Relaxed structures from a DFT study of H2S adsorbed on β-Si3N4(0001) with 6.0 Si-H and 6.0 NH per nm²

They can include metastable forms and reference structures, such as a clean host or a free molecule. Learned potentials proposed many of the starting structures, and made any amorphous part.

A slab (H38N60SSi45), relaxed in r2SCAN+rVV10 with the first 60 atoms held:
144
Lattice="13.1581 0 0 -6.5791 11.3953 0 0 0 25" pbc="T T F"
H 10.907 0.976 5
H 6.859 1.361 5
H 1.971 1.461 5
H 4.328 4.775 5
H 0.28 5.159 5
H 8.55 5.26 5
H -2.251 8.573 5
H 6.859 8.957 5
H 1.971 9.058 5
H 4.546 1.866 5.36
H -0.657 2.727 5.36
H 9.268 3.005 5.359
H -2.033 5.664 5.36
H 5.922 6.525 5.36
H 2.689 6.803 5.359
H 4.546 9.463 5.36
H -0.657 10.323 5.36
H -3.89 10.602 5.359
N 8.772 0 6.197
Si 10.487 0.212 6.197
Si 7.731 1.379 6.197
Si 1.52 2.207 6.197
N -0.203 2.392 6.197
N 4.609 2.426 6.197
N 8.752 2.779 6.197
N 2.193 3.798 6.197
Si 3.908 4.011 6.197
Si 1.152 5.177 6.197
Si 8.099 6.006 6.197
N -1.97 6.225 6.197
N 6.376 6.191 6.197
N 2.173 6.577 6.197
N -4.386 7.597 6.197
Si -2.672 7.809 6.197
Si 7.731 8.975 6.197
Si 1.52 9.804 6.197
N -0.203 9.989 6.197
N 4.609 10.023 6.197
N -4.406 10.375 6.197
N 4.386 0 7.649
N 10.985 1.02 7.649
N 1.97 1.372 7.649
N 6.782 1.406 7.649
Si 5.059 1.591 7.649
Si -1.152 2.42 7.649
Si 9.251 3.586 7.649
N -2.193 3.799 7.649
N 4.406 4.818 7.649
N 0.203 5.205 7.649
N 8.549 5.171 7.649
Si -1.52 5.389 7.649
Si 5.427 6.218 7.649
Si 2.672 7.384 7.649
N 4.386 7.597 7.649
N -2.173 8.617 7.649
N 1.97 8.969 7.649
N 6.782 9.003 7.649
Si 5.059 9.188 7.649
Si -1.152 10.017 7.649
Si -3.908 11.183 7.649
N 8.772 -0.001 9.113
Si 10.488 0.201 9.094
Si 7.739 1.386 9.094
Si 1.509 2.211 9.094
N -0.219 2.393 9.104
N 4.616 2.413 9.102
N 8.761 2.791 9.104
N 2.193 3.798 9.112
Si 3.91 3.999 9.095
Si 1.161 5.184 9.094
Si 8.088 6.011 9.094
N -1.963 6.211 9.104
N 6.36 6.192 9.104
N 2.182 6.59 9.104
N -4.386 7.598 9.113
Si -2.669 7.798 9.094
Si 7.739 8.984 9.095
Si 1.508 9.808 9.095
N -0.218 9.989 9.102
N 4.616 10.009 9.104
N -4.399 10.388 9.101
N 10.962 1.02 10.534
N 1.978 1.387 10.534
N 6.792 1.389 10.534
N 4.386 4.817 10.536
N 0.214 5.185 10.534
N 8.561 5.189 10.534
N -2.191 8.615 10.534
N 1.975 8.986 10.537
N 6.795 8.992 10.538
Si 5.075 1.59 10.566
Si -1.162 2.404 10.568
Si 9.242 3.602 10.568
Si -1.502 5.387 10.567
Si 5.417 6.203 10.569
Si 2.662 7.401 10.57
Si 5.078 9.188 10.57
Si -1.161 10.003 10.565
Si -3.914 11.198 10.565
N 4.386 0 10.671
N -2.193 3.798 10.682
N 4.386 7.598 10.684
Si 10.472 0.253 12.008
Si 7.699 1.351 12.007
Si 1.56 2.194 12.008
N -0.146 2.363 11.953
N 4.599 2.483 11.952
N 8.698 2.744 11.952
Si 3.898 4.045 12.009
Si 1.123 5.144 12.007
Si 8.14 5.997 12.007
N 6.435 6.164 11.952
N -1.973 6.286 11.952
N 2.12 6.539 11.953
Si -2.679 7.847 12.007
Si 7.709 8.95 12.008
Si 1.552 9.796 12.009
N -0.152 9.972 11.954
N 4.602 10.088 11.954
N -4.441 10.336 11.954
N 8.769 0.001 12.162
N 2.193 3.796 12.16
N -4.383 7.597 12.162
H 4.513 1.907 12.781
H -0.602 2.687 12.796
H 9.204 2.979 12.796
H -2.03 5.728 12.794
H 5.979 6.484 12.797
H 2.636 6.764 12.794
H 4.544 9.529 12.795
H -0.613 10.357 12.771
H -3.851 10.516 12.759
H 10.943 1.04 13.17
H 2.001 1.393 13.172
H 6.785 1.368 13.172
H 4.368 4.834 13.17
H 0.206 5.159 13.169
H 8.585 5.195 13.17
H -2.208 8.631 13.171
H 1.998 8.995 13.172
H 6.792 8.965 13.172
S 4.348 0.195 14.914
H -3.262 10.789 15.226
H -1.333 10.661 15.278

A slab (H38N60SSi45), relaxed in r2SCAN+rVV10 with the first 60 atoms held:
144
Lattice="13.1581 0 0 -6.5791 11.3953 0 0 0 25" pbc="T T F"
H 10.907 0.976 5
H 6.859 1.361 5
H 1.971 1.461 5
H 4.328 4.775 5
H 0.28 5.159 5
H 8.55 5.26 5
H -2.251 8.573 5
H 6.859 8.957 5
H 1.971 9.058 5
H 4.546 1.866 5.36
H -0.657 2.727 5.36
H 9.268 3.005 5.359
H -2.033 5.664 5.36
H 5.922 6.525 5.36
H 2.689 6.803 5.359
H 4.546 9.463 5.36
H -0.657 10.323 5.36
H -3.89 10.602 5.359
N 8.772 0 6.197
Si 10.487 0.212 6.197
Si 7.731 1.379 6.197
Si 1.52 2.207 6.197
N -0.203 2.392 6.197
N 4.609 2.426 6.197
N 8.752 2.779 6.197
N 2.193 3.798 6.197
Si 3.908 4.011 6.197
Si 1.152 5.177 6.197
Si 8.099 6.006 6.197
N -1.97 6.225 6.197
N 6.376 6.191 6.197
N 2.173 6.577 6.197
N -4.386 7.597 6.197
Si -2.672 7.809 6.197
Si 7.731 8.975 6.197
Si 1.52 9.804 6.197
N -0.203 9.989 6.197
N 4.609 10.023 6.197
N -4.406 10.375 6.197
N 4.386 0 7.649
N 10.985 1.02 7.649
N 1.97 1.372 7.649
N 6.782 1.406 7.649
Si 5.059 1.591 7.649
Si -1.152 2.42 7.649
Si 9.251 3.586 7.649
N -2.193 3.799 7.649
N 4.406 4.818 7.649
N 0.203 5.205 7.649
N 8.549 5.171 7.649
Si -1.52 5.389 7.649
Si 5.427 6.218 7.649
Si 2.672 7.384 7.649
N 4.386 7.597 7.649
N -2.173 8.617 7.649
N 1.97 8.969 7.649
N 6.782 9.003 7.649
Si 5.059 9.188 7.649
Si -1.152 10.017 7.649
Si -3.908 11.183 7.649
N 8.773 0 9.11
Si 10.489 0.202 9.094
Si 7.739 1.384 9.094
Si 1.51 2.211 9.094
N -0.218 2.392 9.103
N 4.615 2.412 9.107
N 8.759 2.79 9.103
N 2.192 3.798 9.109
Si 3.908 4.001 9.093
Si 1.16 5.184 9.094
Si 8.088 6.009 9.094
N -1.963 6.212 9.103
N 6.361 6.19 9.102
N 2.18 6.59 9.102
N -4.386 7.596 9.11
Si -2.671 7.798 9.094
Si 7.739 8.982 9.094
Si 1.511 9.809 9.093
N -0.218 9.99 9.106
N 4.616 10.011 9.103
N -4.397 10.388 9.106
N 10.964 1.022 10.533
N 1.988 1.393 10.534
N 6.793 1.376 10.534
N 4.372 4.832 10.527
N 0.212 5.186 10.532
N 8.561 5.187 10.533
N -2.201 8.62 10.534
N 1.994 8.989 10.529
N 6.788 8.974 10.528
Si 5.078 1.593 10.574
Si -1.16 2.406 10.568
Si 9.242 3.6 10.567
Si -1.503 5.389 10.568
Si 5.417 6.205 10.566
Si 2.665 7.398 10.566
Si 5.076 9.187 10.566
Si -1.161 9.999 10.57
Si -3.919 11.196 10.575
N 4.386 -0.001 10.7
N -2.193 3.798 10.682
N 4.386 7.597 10.682
N -0.137 9.94 11.949
Si 10.479 0.253 12.006
Si 7.704 1.342 12.005
Si 1.564 2.201 12.006
N -0.142 2.365 11.95
N 4.623 2.511 11.95
N 8.698 2.738 11.95
Si 3.897 4.061 12.003
Si 1.121 5.148 12.005
Si 8.138 5.991 12.007
N 6.432 6.155 11.951
N -1.976 6.29 11.951
N 2.115 6.545 11.952
Si -2.689 7.848 12.006
Si 7.693 8.938 12.004
Si 1.57 9.789 12.004
N 4.61 10.09 11.951
N -4.476 10.336 11.951
N 2.195 3.802 12.152
N 8.768 7.593 12.157
N 2.197 11.391 12.155
H 4.749 2.047 12.841
H -0.599 2.678 12.797
H 9.196 2.979 12.797
H -2.025 5.735 12.796
H 5.975 6.471 12.796
H 2.624 6.776 12.795
H 4.579 9.54 12.8
H -0.61 10.106 12.826
H -4.025 10.585 12.823
H 10.946 1.039 13.17
H 2 1.399 13.17
H 6.791 1.356 13.169
H 4.366 4.844 13.168
H 0.206 5.16 13.169
H 8.584 5.191 13.169
H -2.217 8.631 13.17
H 6.777 8.949 13.166
H 2.007 8.991 13.171
H 4.385 0.081 13.479
S 4.065 0.228 14.779
H -1.458 10.89 15.173

A slab (H38N60SSi45), relaxed in r2SCAN+rVV10 with the first 60 atoms held:
144
Lattice="13.1581 0 0 -6.5791 11.3953 0 0 0 25" pbc="T T F"
H 10.907 0.976 5
H 6.859 1.361 5
H 1.971 1.461 5
H 4.328 4.775 5
H 0.28 5.159 5
H 8.55 5.26 5
H -2.251 8.573 5
H 6.859 8.957 5
H 1.971 9.058 5
H 4.546 1.866 5.36
H -0.657 2.727 5.36
H 9.268 3.005 5.359
H -2.033 5.664 5.36
H 5.922 6.525 5.36
H 2.689 6.803 5.359
H 4.546 9.463 5.36
H -0.657 10.323 5.36
H -3.89 10.602 5.359
N 8.772 0 6.197
Si 10.487 0.212 6.197
Si 7.731 1.379 6.197
Si 1.52 2.207 6.197
N -0.203 2.392 6.197
N 4.609 2.426 6.197
N 8.752 2.779 6.197
N 2.193 3.798 6.197
Si 3.908 4.011 6.197
Si 1.152 5.177 6.197
Si 8.099 6.006 6.197
N -1.97 6.225 6.197
N 6.376 6.191 6.197
N 2.173 6.577 6.197
N -4.386 7.597 6.197
Si -2.672 7.809 6.197
Si 7.731 8.975 6.197
Si 1.52 9.804 6.197
N -0.203 9.989 6.197
N 4.609 10.023 6.197
N -4.406 10.375 6.197
N 4.386 0 7.649
N 10.985 1.02 7.649
N 1.97 1.372 7.649
N 6.782 1.406 7.649
Si 5.059 1.591 7.649
Si -1.152 2.42 7.649
Si 9.251 3.586 7.649
N -2.193 3.799 7.649
N 4.406 4.818 7.649
N 0.203 5.205 7.649
N 8.549 5.171 7.649
Si -1.52 5.389 7.649
Si 5.427 6.218 7.649
Si 2.672 7.384 7.649
N 4.386 7.597 7.649
N -2.173 8.617 7.649
N 1.97 8.969 7.649
N 6.782 9.003 7.649
Si 5.059 9.188 7.649
Si -1.152 10.017 7.649
Si -3.908 11.183 7.649
N 8.772 -0.001 9.111
Si 10.488 0.201 9.094
Si 7.74 1.385 9.093
Si 1.509 2.211 9.094
N -0.219 2.392 9.104
N 4.616 2.414 9.105
N 8.76 2.791 9.103
N 2.192 3.798 9.109
Si 3.908 4 9.092
Si 1.159 5.184 9.094
Si 8.089 6.011 9.093
N -1.964 6.211 9.104
N 6.361 6.191 9.104
N 2.181 6.589 9.104
N -4.385 7.597 9.11
Si -2.669 7.799 9.094
Si 7.74 8.982 9.094
Si 1.509 9.807 9.094
N -0.218 9.99 9.104
N 4.617 10.009 9.105
N -4.398 10.389 9.104
N 10.962 1.021 10.534
N 1.984 1.391 10.533
N 6.792 1.386 10.531
N 4.378 4.824 10.528
N 0.21 5.183 10.532
N 8.563 5.189 10.53
N -2.195 8.621 10.533
N 1.984 8.986 10.533
N 6.793 8.98 10.533
Si 5.077 1.595 10.572
Si -1.162 2.404 10.569
Si 9.239 3.601 10.569
Si -1.505 5.388 10.569
Si 5.42 6.201 10.57
Si 2.665 7.397 10.569
Si 5.078 9.185 10.569
Si -1.16 10.005 10.569
Si -3.914 11.199 10.569
N 4.387 0.004 10.685
N 10.962 3.796 10.687
N 4.388 7.595 10.686
Si 10.48 0.249 12.007
Si 7.701 1.337 12.003
Si 1.559 2.194 12.008
N -0.147 2.359 11.953
N 4.62 2.508 11.957
N 8.684 2.746 11.958
Si 3.886 4.058 12
Si 1.118 5.146 12.006
Si 8.148 5.997 12.005
N 6.438 6.142 11.957
N -1.975 6.292 11.951
N 2.116 6.539 11.952
Si -2.682 7.853 12.007
Si 7.701 8.947 12.008
Si 1.563 9.79 12.007
N -0.142 9.962 11.952
N 4.611 10.086 11.954
N -4.461 10.341 11.953
N 2.188 3.797 12.152
N -4.386 7.6 12.154
N 2.198 11.392 12.156
H 4.604 1.972 12.816
H -0.602 2.677 12.799
H 9.237 2.941 12.784
H -2.021 5.74 12.798
H 5.987 6.455 12.807
H 2.621 6.772 12.797
H 4.566 9.533 12.799
H -0.597 10.283 12.796
H -3.964 10.584 12.8
H 10.945 1.04 13.169
H 6.781 1.339 13.161
H 2.007 1.396 13.171
H 4.341 4.866 13.153
H 0.203 5.159 13.169
H 8.609 5.197 13.16
H -2.212 8.638 13.17
H 2.008 8.991 13.17
H 6.786 8.959 13.171
H 6.592 3.831 13.79
S 6.173 3.953 15.062
H 7.322 3.455 15.55

A slab (H38N60SSi45), relaxed in r2SCAN+rVV10 with the first 60 atoms held:
144
Lattice="13.1581 0 0 -6.5791 11.3953 0 0 0 25" pbc="T T F"
H 10.907 0.976 5
H 6.859 1.361 5
H 1.971 1.461 5
H 4.328 4.775 5
H 0.28 5.159 5
H 8.55 5.26 5
H -2.251 8.573 5
H 6.859 8.957 5
H 1.971 9.058 5
H 4.546 1.866 5.36
H -0.657 2.727 5.36
H 9.268 3.005 5.359
H -2.033 5.664 5.36
H 5.922 6.525 5.36
H 2.689 6.803 5.359
H 4.546 9.463 5.36
H -0.657 10.323 5.36
H -3.89 10.602 5.359
N 8.772 0 6.197
Si 10.487 0.212 6.197
Si 7.731 1.379 6.197
Si 1.52 2.207 6.197
N -0.203 2.392 6.197
N 4.609 2.426 6.197
N 8.752 2.779 6.197
N 2.193 3.798 6.197
Si 3.908 4.011 6.197
Si 1.152 5.177 6.197
Si 8.099 6.006 6.197
N -1.97 6.225 6.197
N 6.376 6.191 6.197
N 2.173 6.577 6.197
N -4.386 7.597 6.197
Si -2.672 7.809 6.197
Si 7.731 8.975 6.197
Si 1.52 9.804 6.197
N -0.203 9.989 6.197
N 4.609 10.023 6.197
N -4.406 10.375 6.197
N 4.386 0 7.649
N 10.985 1.02 7.649
N 1.97 1.372 7.649
N 6.782 1.406 7.649
Si 5.059 1.591 7.649
Si -1.152 2.42 7.649
Si 9.251 3.586 7.649
N -2.193 3.799 7.649
N 4.406 4.818 7.649
N 0.203 5.205 7.649
N 8.549 5.171 7.649
Si -1.52 5.389 7.649
Si 5.427 6.218 7.649
Si 2.672 7.384 7.649
N 4.386 7.597 7.649
N -2.173 8.617 7.649
N 1.97 8.969 7.649
N 6.782 9.003 7.649
Si 5.059 9.188 7.649
Si -1.152 10.017 7.649
Si -3.908 11.183 7.649
N 8.773 0.001 9.11
Si 10.489 0.202 9.094
Si 7.74 1.385 9.094
Si 1.51 2.212 9.094
N -0.217 2.392 9.103
N 4.615 2.413 9.106
N 8.76 2.791 9.103
N 2.192 3.799 9.109
Si 3.908 4.002 9.094
Si 1.159 5.184 9.094
Si 8.089 6.01 9.094
N -1.963 6.213 9.103
N 6.361 6.189 9.102
N 2.18 6.589 9.103
N -4.385 7.596 9.109
Si -2.67 7.799 9.094
Si 7.739 8.98 9.093
Si 1.51 9.809 9.094
N -0.219 9.99 9.106
N 4.616 10.011 9.102
N -4.397 10.388 9.107
N 10.965 1.022 10.533
N 1.991 1.396 10.534
N 6.793 1.382 10.534
N 4.376 4.829 10.529
N 0.212 5.185 10.533
N 8.561 5.187 10.532
N -2.2 8.623 10.534
N 1.991 8.989 10.528
N 6.787 8.967 10.526
Si 5.079 1.592 10.57
Si -1.16 2.406 10.567
Si 9.243 3.601 10.567
Si -1.504 5.39 10.568
Si 5.418 6.206 10.566
Si 2.664 7.399 10.566
Si 5.075 9.186 10.565
Si -1.158 10 10.575
Si -3.919 11.198 10.574
N 4.387 0.001 10.7
N -2.193 3.799 10.681
N 4.385 7.597 10.682
N 4.617 2.508 11.949
Si 10.48 0.254 12.006
Si 7.706 1.344 12.005
Si 1.564 2.203 12.005
N -0.142 2.365 11.95
N 8.699 2.741 11.951
Si 3.895 4.062 12.004
Si 1.12 5.15 12.006
Si 8.14 5.994 12.005
N 6.433 6.156 11.952
N -1.978 6.292 11.95
N 2.115 6.545 11.952
Si -2.688 7.852 12.007
Si 7.692 8.941 12.003
Si 1.57 9.79 12.004
N -0.135 9.948 11.952
N 4.611 10.09 11.95
N -4.488 10.345 11.95
N 2.194 3.804 12.155
N 8.768 7.597 12.151
N 2.198 11.394 12.156
H 4.712 2.014 12.826
H -0.6 2.678 12.797
H 9.204 2.976 12.795
H -2.019 5.741 12.797
H 5.978 6.482 12.795
H 2.607 6.792 12.8
H 4.565 9.536 12.796
H -0.574 10.225 12.821
H -4.162 10.695 12.842
H 10.95 1.04 13.169
H 2.006 1.405 13.17
H 6.79 1.361 13.168
H 4.368 4.84 13.172
H 0.205 5.162 13.17
H 8.587 5.196 13.169
H -2.212 8.63 13.17
H 2.02 8.991 13.166
H 6.78 8.956 13.168
H -2.273 11.363 13.466
S -2.247 11.02 14.769
H 4.432 0.908 15.155
